Relaxed structures: In0.4375Al0.5625As0.75Sb0.25/In0.375Al0.625As0.75Sb0.25 on GaSb(001)

Each layer is strained to the substrate's lattice, and an alloy is one quasirandom cell.

A superlattice of the two layers (Al27As37In21Sb11), relaxed in r2SCAN:
96
Lattice="8.6394 0 0 0 8.6394 0 0 0 34.6499" pbc="T T T"
Al 8.623 0.018 0.778
In 8.51 4.276 0.771
Al 4.324 8.636 0.824
In 4.443 4.316 0.88
As 2.141 8.572 2.113
As 6.486 0.036 2.179
Sb 2.117 4.396 2.357
As 6.521 4.293 2.471
Al 6.563 6.553 3.59
Al 6.48 2.094 3.683
Al 2.049 6.658 3.674
In 2.17 2.01 3.765
As 8.607 6.623 5.025
As 8.511 2.034 5.095
Sb 4.327 6.505 5.074
As 4.454 2.131 5.156
Al 8.589 0.006 6.472
Al 4.358 0.087 6.528
Al 4.352 4.224 6.527
In 8.605 4.327 6.454
As 2.146 0.051 7.712
As 6.483 8.58 7.817
As 2.247 4.251 7.858
As 6.387 4.355 7.966
In 2.184 6.522 9.228
Al 6.454 6.532 9.188
In 2.165 2.086 9.418
In 6.468 2.07 9.41
Sb 8.526 6.6 10.805
As 8.625 2.014 10.923
Sb 4.435 6.623 10.857
As 4.329 2.012 10.976
In 8.521 4.24 12.286
In 4.447 4.262 12.334
Al 8.598 0.079 12.449
Al 4.356 0.069 12.508
Sb 2.143 4.405 13.844
As 2.13 8.601 13.769
As 6.505 0.055 13.901
As 6.506 4.293 13.953
Al 6.573 6.474 15.19
Al 6.495 2.196 15.296
Al 2.043 6.614 15.255
In 2.157 2.09 15.362
Sb 4.322 6.422 16.641
As 8.615 6.404 16.632
As 4.45 2.244 16.718
As 8.518 2.244 16.719
Al 8.636 4.319 18.09
In 8.524 8.628 18.1
In 4.447 0.082 18.199
Al 4.318 4.233 18.182
As 6.504 4.334 19.432
As 2.131 4.215 19.516
Sb 2.133 0.097 19.711
As 6.519 8.638 19.752
Al 2.129 2.305 21.136
In 6.525 2.262 21.083
In 2.148 6.349 21.137
In 6.498 6.387 21.101
As 4.238 2.224 22.481
As 0.095 2.224 22.585
As 4.341 6.446 22.616
As 8.623 6.445 22.682
Al 4.379 0.046 23.779
Al 8.579 0.041 23.879
Al 4.311 4.299 23.866
Al 0.018 4.305 23.959
As 6.445 4.215 25.128
As 6.436 0.111 25.193
As 2.21 4.321 25.236
Sb 2.206 8.638 25.325
Al 6.37 2.222 26.576
In 6.398 6.426 26.601
Al 2.281 2.312 26.687
Al 2.285 6.322 26.698
Sb 8.613 2.311 28.038
As 4.355 2.312 28.052
Sb 0.084 6.33 28.17
As 4.256 6.32 28.168
In 4.329 0.026 29.433
In 8.597 0.042 29.605
Al 4.323 4.278 29.624
Al 0.001 4.266 29.815
As 6.415 0 31.004
As 6.435 4.303 31.014
As 2.202 4.189 31.108
Sb 2.2 0.095 31.201
In 6.425 2.123 32.538
In 6.447 6.502 32.512
Al 2.191 2.255 32.694
In 2.181 6.367 32.66
As 0.045 2.064 33.977
As 4.255 2.089 34.09
As 4.371 6.551 34.126
As 8.58 6.557 34.069
